Relaxed structures: R3m InSe(0001) on F-43m BeSe(111)A

3 cells of InSe(0001) on 4 of BeSe(111)A, with [1-100] along [10-1]; the film is strained by +4.7% and +4.7% in the plane and −3.5% along its normal. The learned potential PET-MAD placed the film on the substrate, for up to three pairs of terminations. DFT then relaxed up to 6 Å on each side of the interface, with the rest of the substrate held and the rest of the film rigid, and the same atoms of each slab alone.

The interface (32 Be, 18 In and 50 Se atoms), relaxed in r2SCAN+rVV10:
100
Lattice="7.291 0 0 3.6455 6.3142 0 0 0 60.48" pbc="T T F"
Be 1.828 3.153 7.31
Se 5.47 1.049 7.375
Se 1.827 1.054 7.408
Se 3.643 4.205 7.409
Se 7.3 4.203 7.408
Be 3.772 2.031 8.278
Be 7.172 2.031 8.275
Be 5.473 5.257 8.349
Be 9.114 5.4 8.278
Se 3.65 2.103 10.508
Se 7.291 2.102 10.505
Se 5.47 5.261 10.525
Se 9.116 5.264 10.508
Be 3.667 0.012 11.249
Be 7.273 0.012 11.25
Be 5.471 3.134 11.249
Be 1.823 3.156 11.243
Se 0 0 13.473
Se 3.646 0 13.473
Se 1.823 3.157 13.473
Se 5.468 3.157 13.473
Be 1.823 1.052 14.217
Be 5.468 1.052 14.217
Be 3.646 4.209 14.217
Be 7.291 4.209 14.217
Se 1.823 1.052 16.45
Se 5.468 1.052 16.45
Se 3.646 4.209 16.45
Se 7.291 4.209 16.45
Be 3.646 2.105 17.194
Be 7.291 2.105 17.194
Be 5.468 5.262 17.194
Be 9.114 5.262 17.194
Se 3.646 2.105 19.426
Se 7.291 2.105 19.426
Se 5.468 5.262 19.426
Se 9.114 5.262 19.426
Be 0 0 20.17
Be 3.646 0 20.17
Be 1.823 3.157 20.17
Be 5.468 3.157 20.17
Se 0 0 22.403
Se 3.646 0 22.403
Se 1.823 3.157 22.403
Se 5.468 3.157 22.403
Be 1.823 1.052 23.147
Be 5.468 1.052 23.147
Be 3.646 4.209 23.147
Be 7.291 4.209 23.147
Se 1.817 1.044 25.371
Se 5.469 1.045 25.371
Se 3.643 4.211 25.382
Se 7.289 4.22 25.37
Be 3.642 2.094 26.068
Be 7.288 2.11 26.117
Be 5.463 5.262 26.163
Be 9.114 5.263 26.163
Se 7.286 2.001 28.34
Se 3.639 2.087 28.374
Se 5.368 5.306 28.417
Se 9.205 5.308 28.416
Be 5.563 3.21 28.47
Be 9.007 3.212 28.471
Be 7.286 6.173 28.595
Se 7.3 1.855 31.833
Se 3.649 3.955 31.776
Se 7.292 6.07 31.765
In 6.072 3.966 32.949
In 9.723 6.052 32.937
In 2.449 1.859 32.958
In 2.437 1.851 35.747
In 6.077 3.963 35.743
In 9.721 6.058 35.735
Se 7.294 1.853 36.896
Se 3.648 3.958 36.896
Se 7.294 6.062 36.896
Se 4.864 1.857 39.912
Se 8.51 3.961 39.912
Se 4.864 6.066 39.912
In 7.295 1.857 41.075
In 3.649 3.962 41.075
In 7.295 6.067 41.075
In 7.294 1.853 43.869
In 3.648 3.958 43.869
In 7.294 6.062 43.869
Se 4.863 1.853 45.034
Se 8.509 3.958 45.034
Se 4.863 6.062 45.034
Se 2.434 1.857 48.051
Se 6.08 3.961 48.051
Se 9.725 6.066 48.051
In 4.865 1.857 49.214
In 8.51 3.962 49.214
In 4.864 6.067 49.214
In 4.868 1.852 52.017
In 8.514 3.957 52.017
In 4.868 6.061 52.017
Se 2.438 1.851 53.184
Se 6.084 3.956 53.184
Se 9.729 6.061 53.184

The strained slab of R3m InSe(0001) alone (18 In and 18 Se atoms), relaxed in r2SCAN+rVV10:
36
Lattice="7.291 0 0 3.6455 6.3142 0 0 0 34.56" pbc="T T F"
Se 4.798 0.847 6.573
Se 8.443 2.953 6.572
Se 4.798 5.057 6.573
In 7.228 0.847 7.739
In 3.582 2.952 7.739
In 7.227 5.057 7.74
In 7.223 0.853 10.541
In 3.577 2.958 10.54
In 7.223 5.063 10.541
Se 4.792 0.853 11.7
Se 8.438 2.958 11.7
Se 4.792 5.063 11.7
Se 2.363 0.857 14.716
Se 6.009 2.962 14.716
Se 9.654 5.067 14.716
In 4.793 0.858 15.879
In 8.439 2.962 15.879
In 4.793 5.067 15.879
In 4.792 0.853 18.673
In 8.438 2.958 18.673
In 4.792 5.063 18.673
Se 2.362 0.853 19.838
Se 6.007 2.958 19.838
Se 9.653 5.063 19.838
Se 7.224 0.857 22.855
Se 3.578 2.962 22.855
Se 7.224 5.067 22.855
In 2.363 0.858 24.018
In 6.009 2.962 24.018
In 9.654 5.067 24.018
In 2.367 0.852 26.821
In 6.012 2.957 26.821
In 9.658 5.062 26.821
Se 7.228 0.852 27.988
Se 3.582 2.957 27.988
Se 7.228 5.061 27.988

The interface (32 Be, 18 In and 50 Se atoms), relaxed in r2SCAN+rVV10:
100
Lattice="7.291 0 0 3.6455 6.3142 0 0 0 60.48" pbc="T T F"
Se 1.846 1.063 7.527
Se 5.451 1.058 7.521
Se 3.643 4.186 7.521
Be 7.292 1.642 8.449
Be 3.651 2.104 8.389
Be 5.066 5.489 8.448
Be 9.51 5.487 8.446
Se 3.647 2.105 10.623
Se 7.293 2.123 10.598
Se 5.487 5.253 10.599
Se 9.098 5.252 10.595
Be 3.647 0.022 11.346
Be 1.843 3.148 11.346
Be 5.451 3.147 11.345
Be 0 0 11.351
Se 0 0 13.573
Se 3.646 0 13.573
Se 1.823 3.157 13.573
Se 5.468 3.157 13.573
Be 1.823 1.052 14.317
Be 5.468 1.052 14.317
Be 3.646 4.209 14.317
Be 7.291 4.209 14.317
Se 1.823 1.052 16.549
Se 5.468 1.052 16.549
Se 3.646 4.209 16.549
Se 7.291 4.209 16.549
Be 3.646 2.105 17.294
Be 7.291 2.105 17.294
Be 5.468 5.262 17.294
Be 9.114 5.262 17.294
Se 3.646 2.105 19.526
Se 7.291 2.105 19.526
Se 5.468 5.262 19.526
Se 9.114 5.262 19.526
Be 0 0 20.27
Be 3.646 0 20.27
Be 1.823 3.157 20.27
Be 5.468 3.157 20.27
Se 0 0 22.503
Se 3.646 0 22.503
Se 1.823 3.157 22.503
Se 5.468 3.157 22.503
Be 1.823 1.052 23.247
Be 5.468 1.052 23.247
Be 3.646 4.209 23.247
Be 7.291 4.209 23.247
Se 1.827 1.054 25.479
Se 5.454 1.054 25.482
Se 3.643 4.227 25.469
Se 7.291 4.188 25.464
Be 3.638 2.135 26.211
Be 7.285 2.086 26.224
Be 5.488 5.255 26.2
Be 9.093 5.256 26.212
Se 5.502 5.267 28.414
Se 9.071 5.269 28.429
Se 7.28 2.049 28.47
Se 3.627 2.181 28.457
Be 5.503 3.177 29.143
Be 3.631 0.077 29.165
Be 9.047 3.18 29.177
Be 3.646 6.226 29.231
Se 3.861 0.429 31.337
Se 3.767 5.628 31.286
Se 5.642 3.163 31.477
Se 8.843 3.18 31.491
In 7.212 1.343 32.597
In 7.167 4.809 32.809
In 3.577 2.577 32.851
In 7.215 0.901 35.408
In 3.573 2.936 35.584
In 7.226 5.037 35.562
Se 4.793 0.843 36.679
Se 8.438 2.948 36.679
Se 4.793 5.053 36.679
Se 2.364 0.847 39.696
Se 6.009 2.952 39.696
Se 9.655 5.057 39.696
In 4.794 0.847 40.858
In 8.44 2.952 40.858
In 4.794 5.057 40.858
In 4.793 0.843 43.652
In 8.439 2.948 43.652
In 4.793 5.053 43.652
Se 2.363 0.843 44.818
Se 6.008 2.948 44.818
Se 9.654 5.053 44.818
Se 7.225 0.847 47.834
Se 3.579 2.952 47.834
Se 7.224 5.057 47.834
In 2.364 0.847 48.997
In 6.01 2.952 48.997
In 9.655 5.057 48.997
In 2.368 0.842 51.8
In 6.013 2.947 51.8
In 9.659 5.052 51.8
Se 7.229 0.842 52.968
Se 3.583 2.946 52.968
Se 7.229 5.051 52.968
